Relaxed structures: Fm-3m Al(111) on Pm-3n Nb3Sn(111)

7 cells of Al(111) on 1 of Nb3Sn(111), with [2-31] along [10-1]; the film is strained by +0.5% and +0.5% in the plane and −0.2% along its normal. The learned potential PET-MAD placed the film on the substrate, for up to three pairs of terminations. DFT then relaxed up to 6 Å on each side of the interface, with the rest of the substrate held and the rest of the film rigid, and the same atoms of each slab alone.

The interface (Al42Nb24Sn8), relaxed in r2SCAN+rVV10:
74
Lattice="7.4828 0 0 -3.7414 6.4803 0 0 0 38.4" pbc="T T F"
Sn -0.005 4.327 6.687
Nb 1.738 0.081 7.59
Nb 6.551 1.468 7.593
Nb 2.94 4.937 7.59
Sn 3.743 2.16 8.169
Nb 0.867 2.643 8.935
Nb -1.893 4.412 8.939
Nb 1.026 5.912 8.933
Sn 0.002 0.001 9.878
Nb 2.824 0.535 10.453
Nb 5.608 2.176 10.454
Nb 2.795 3.769 10.456
Sn 0.001 4.32 11.255
Nb 5.612 0 12.031
Nb 0.935 1.62 12.031
Nb -2.806 4.86 12.031
Sn 3.741 2.16 12.795
Nb -0.942 2.697 13.551
Nb 1.885 4.316 13.553
Nb -0.934 5.95 13.556
Sn 0.005 0 14.306
Nb 4.699 0.499 15.046
Nb 4.705 3.813 15.046
Nb 1.829 2.166 15.06
Sn 0.004 4.32 15.842
Nb -0.937 1.639 16.585
Nb 2.787 4.847 16.579
Nb -1.837 6.477 16.598
Sn 3.754 2.164 17.249
Nb 0.958 2.64 18.093
Nb -1.911 4.312 18.113
Nb 0.926 5.987 18.118
Al 3.741 6.477 18.553
Al 5.932 2.006 19.415
Al 2.817 4.01 19.358
Al 2.473 0.551 19.5
Al 0.006 4.277 20.206
Al -2.64 4.981 20.606
Al 1.876 6.233 20.621
Al 1.599 0.307 22.495
Al 3.744 2.072 22.515
Al 1.087 2.996 22.457
Al 6.424 1.23 22.595
Al 3.156 4.824 22.621
Al -1.583 3.893 22.7
Al 0.442 5.751 22.709
Al 4.788 0.85 24.925
Al 2.115 1.775 24.925
Al -0.557 2.701 24.925
Al 4.253 3.627 24.925
Al 1.581 4.553 24.925
Al -1.092 5.478 24.925
Al 3.719 6.404 24.925
Al 3.184 0.541 27.215
Al 0.512 1.467 27.215
Al 5.322 2.393 27.215
Al 2.65 3.318 27.215
Al -0.023 4.244 27.215
Al -2.695 5.17 27.215
Al 2.115 6.096 27.215
Al 1.579 0.238 29.502
Al 6.389 1.164 29.502
Al 3.717 2.09 29.502
Al 1.044 3.015 29.502
Al -1.628 3.941 29.502
Al 3.182 4.867 29.502
Al 0.51 5.793 29.502
Al 4.779 0.857 31.814
Al 2.107 1.783 31.814
Al -0.566 2.709 31.814
Al 4.245 3.635 31.814
Al 1.573 4.56 31.814
Al -1.1 5.486 31.814
Al 3.71 6.412 31.814

The strained slab of Fm-3m Al(111) alone (Al42), relaxed in r2SCAN+rVV10:
42
Lattice="7.4828 0 0 -3.7414 6.4803 0 0 0 25.6" pbc="T T F"
Al 3.185 0.534 7.016
Al 0.512 1.46 7.016
Al 5.323 2.386 7.016
Al 2.65 3.311 7.016
Al -0.022 4.237 7.016
Al -2.695 5.163 7.016
Al 2.116 6.089 7.016
Al 1.567 0.242 9.34
Al 6.378 1.168 9.34
Al 3.705 2.094 9.34
Al 1.033 3.019 9.34
Al -1.639 3.945 9.34
Al 3.171 4.871 9.34
Al 0.498 5.797 9.34
Al 4.765 0.861 11.654
Al 2.093 1.786 11.654
Al -0.58 2.712 11.654
Al 4.23 3.638 11.654
Al 1.558 4.564 11.654
Al -1.114 5.489 11.654
Al 3.696 6.415 11.654
Al 3.162 0.552 13.945
Al 0.489 1.478 13.945
Al 5.3 2.404 13.945
Al 2.627 3.329 13.945
Al -0.045 4.255 13.945
Al -2.718 5.181 13.945
Al 2.093 6.107 13.945
Al 1.556 0.249 16.232
Al 6.367 1.175 16.232
Al 3.694 2.101 16.232
Al 1.022 3.027 16.232
Al -1.651 3.952 16.232
Al 3.16 4.878 16.232
Al 0.487 5.804 16.232
Al 4.757 0.869 18.543
Al 2.084 1.794 18.543
Al -0.588 2.72 18.543
Al 4.222 3.646 18.543
Al 1.55 4.572 18.543
Al -1.123 5.497 18.543
Al 3.688 6.423 18.543

The interface (Al42Nb24Sn8), relaxed in r2SCAN+rVV10:
74
Lattice="7.4828 0 0 -3.7414 6.4803 0 0 0 38.4" pbc="T T F"
Nb 1.672 0.11 7.041
Nb 6.557 1.392 7.043
Nb 3.004 4.981 7.039
Sn 3.745 2.16 7.407
Nb 0.853 2.636 8.312
Nb -1.888 4.424 8.314
Nb 1.04 5.904 8.31
Sn 0.003 0 9.354
Nb 2.852 0.542 9.792
Nb 5.59 2.196 9.79
Nb 2.786 3.743 9.793
Sn 0.001 4.32 10.634
Nb 5.574 0.001 11.436
Nb 0.953 1.655 11.439
Nb -2.787 4.829 11.439
Sn 3.741 2.16 12.156
Nb -0.96 2.684 12.933
Nb 1.894 4.303 12.931
Nb -0.933 5.966 12.929
Sn 3.739 6.479 13.679
Nb 4.682 0.498 14.431
Nb 1.827 2.174 14.428
Nb 4.705 3.812 14.432
Sn -0.002 4.321 15.219
Nb -0.948 1.685 15.928
Nb 2.754 4.817 15.929
Nb -1.812 6.459 15.926
Sn 3.74 2.163 16.619
Nb 0.947 2.692 17.571
Nb -1.887 4.319 17.568
Nb 0.933 5.964 17.563
Sn 7.477 0.001 17.935
Al 2.616 0.506 18.809
Al 5.73 2.025 18.817
Al 2.865 3.96 18.819
Al -0.001 4.322 19.73
Al 0.728 1.706 20.162
Al -2.625 5.012 20.161
Al 1.89 6.264 20.162
Al 1.636 0.325 22.269
Al 6.395 1.269 22.26
Al 3.742 2.167 22.251
Al 1.094 3.145 22.328
Al -1.566 3.975 22.329
Al 3.196 4.916 22.264
Al 0.483 5.864 22.334
Al 0.009 0.01 24.617
Al 4.82 0.936 24.617
Al 2.147 1.862 24.617
Al -0.525 2.788 24.617
Al 4.285 3.713 24.617
Al 1.613 4.639 24.617
Al -1.06 5.565 24.617
Al 3.216 0.627 26.908
Al 0.544 1.553 26.908
Al 5.354 2.479 26.908
Al 2.681 3.405 26.908
Al 0.009 4.33 26.908
Al -2.663 5.256 26.908
Al 2.147 6.182 26.908
Al 1.611 0.325 29.195
Al 6.421 1.25 29.195
Al 3.749 2.176 29.195
Al 1.076 3.102 29.195
Al -1.596 4.028 29.195
Al 3.214 4.954 29.195
Al 0.542 5.879 29.195
Al 0.001 0.018 31.506
Al 4.811 0.944 31.506
Al 2.139 1.87 31.506
Al -0.534 2.795 31.506
Al 4.277 3.721 31.506
Al 1.604 4.647 31.506
Al -1.068 5.573 31.506
